Relaxed surfaces of LaPd2Ga (Pnma)

Miller indices refer to the conventional cell with roughly a = 7.7 Å, b = 7.1 Å, c = 5.9 Å. A slab's termination, or an adsorbate's site, needn't be the most stable one. Unless it was free, the lattice is the bulk crystal's, which may come from another functional.

A (101) slab (8 Ga, 8 La and 16 Pd atoms), relaxed in RPBE:
32
Lattice="7.1836 0 0 0 9.8088 0 0 0 23.9802" pbc="T T F"
La 5.388 7.896 8.033
La 1.796 3.27 8.25
Pd 4.018 0.92 8.545
Pd 6.758 0.92 8.545
Ga 1.796 6.527 8.523
Ga 5.388 3.119 9.097
Pd 3.954 5.31 9.305
Pd 6.821 5.31 9.305
Ga 1.796 0.385 9.602
Pd 0.361 8.103 10.067
Pd 3.231 8.103 10.067
Pd 0.386 2.675 10.799
Pd 3.206 2.675 10.799
Ga 5.388 6.984 10.988
La 5.388 0.433 11.155
La 1.796 5.661 11.603
La 5.388 4.148 12.377
La 1.796 9.376 12.826
Ga 1.796 2.824 12.992
Pd 3.978 7.134 13.181
Pd 6.798 7.134 13.181
Pd 3.952 1.706 13.913
Pd 6.823 1.706 13.913
Ga 5.388 9.424 14.378
Pd 0.362 4.499 14.675
Pd 3.23 4.499 14.675
Ga 1.796 6.69 14.884
Pd 0.426 8.889 15.435
Pd 3.166 8.889 15.435
Ga 5.388 3.282 15.457
La 5.388 6.539 15.73
La 1.796 1.913 15.948

A (101) slab with H added as an adsorbate (8 Ga, 1 H, 8 La and 16 Pd atoms), relaxed in RPBE with the first 17 atoms held:
33
Lattice="7.1836 0 0 0 9.8088 0 0 0 23.9802" pbc="T T F"
La 5.388 7.896 6.783
La 1.796 3.27 7
Pd 4.018 0.92 7.295
Pd 6.758 0.92 7.295
Ga 1.796 6.527 7.273
Ga 5.388 3.119 7.847
Pd 3.954 5.31 8.055
Pd 6.821 5.31 8.055
Ga 1.796 0.385 8.352
Pd 0.361 8.103 8.817
Pd 3.231 8.103 8.817
Pd 0.386 2.675 9.549
Pd 3.206 2.675 9.549
Ga 5.388 6.984 9.738
La 5.388 0.433 9.905
La 1.796 5.661 10.353
La 5.388 4.148 11.127
La 1.795 9.411 11.559
Ga 1.794 2.846 11.739
Pd 3.973 7.21 11.931
Pd 6.801 7.214 11.93
Pd 3.953 1.719 12.668
Pd 6.819 1.717 12.669
Ga 5.385 9.422 13.116
Pd 0.357 4.512 13.431
Pd 3.232 4.514 13.43
Ga 1.793 6.679 13.519
Ga 5.386 3.289 14.211
Pd 0.423 8.882 14.207
Pd 3.165 8.877 14.207
La 5.389 6.551 14.464
La 1.794 2.065 14.704
H 1.796 9.304 15.304

A (101) slab with H added as an adsorbate (8 Ga, 1 H, 8 La and 16 Pd atoms), relaxed in RPBE with the first 17 atoms held:
33
Lattice="7.1836 0 0 0 9.8088 0 0 0 23.9802" pbc="T T F"
La 5.388 7.896 6.783
La 1.796 3.27 7
Pd 4.018 0.92 7.295
Pd 6.758 0.92 7.295
Ga 1.796 6.527 7.273
Ga 5.388 3.119 7.847
Pd 3.954 5.31 8.055
Pd 6.821 5.31 8.055
Ga 1.796 0.385 8.352
Pd 0.361 8.103 8.817
Pd 3.231 8.103 8.817
Pd 0.386 2.675 9.549
Pd 3.206 2.675 9.549
Ga 5.388 6.984 9.738
La 5.388 0.433 9.905
La 1.796 5.661 10.353
La 5.388 4.148 11.127
La 1.789 9.383 11.546
Ga 1.841 2.836 11.746
Pd 3.96 7.086 11.899
Pd 6.787 7.251 11.972
Pd 6.813 1.762 12.546
Pd 3.957 1.691 12.714
Ga 5.474 9.45 13.141
Pd 0.357 4.501 13.417
Pd 3.224 4.497 13.405
Ga 1.794 6.684 13.601
Pd 3.177 8.9 14.059
Ga 5.379 3.291 14.195
Pd 0.388 8.768 14.354
La 5.387 6.551 14.485
La 1.666 1.839 14.703
H 0.322 9.752 15.718

A (101) slab with H added as an adsorbate (8 Ga, 1 H, 8 La and 16 Pd atoms), relaxed in RPBE with the first 17 atoms held:
33
Lattice="7.1836 0 0 0 9.8088 0 0 0 23.9802" pbc="T T F"
La 5.388 7.896 6.783
La 1.796 3.27 7
Pd 4.018 0.92 7.295
Pd 6.758 0.92 7.295
Ga 1.796 6.527 7.273
Ga 5.388 3.119 7.847
Pd 3.954 5.31 8.055
Pd 6.821 5.31 8.055
Ga 1.796 0.385 8.352
Pd 0.361 8.103 8.817
Pd 3.231 8.103 8.817
Pd 0.386 2.675 9.549
Pd 3.206 2.675 9.549
Ga 5.388 6.984 9.738
La 5.388 0.433 9.905
La 1.796 5.661 10.353
La 5.388 4.148 11.127
La 1.796 9.418 11.569
Ga 1.796 2.838 11.716
Pd 3.975 7.161 11.916
Pd 6.8 7.161 11.916
Pd 3.952 1.724 12.613
Pd 6.823 1.724 12.613
Ga 5.388 9.471 13.144
Pd 0.364 4.516 13.358
Pd 3.228 4.516 13.358
Ga 1.796 6.708 13.596
Pd 0.429 8.902 14.168
Pd 3.163 8.902 14.168
Ga 5.388 3.246 14.278
La 5.388 6.537 14.455
La 1.796 2.004 14.684
H 5.388 2.897 15.884
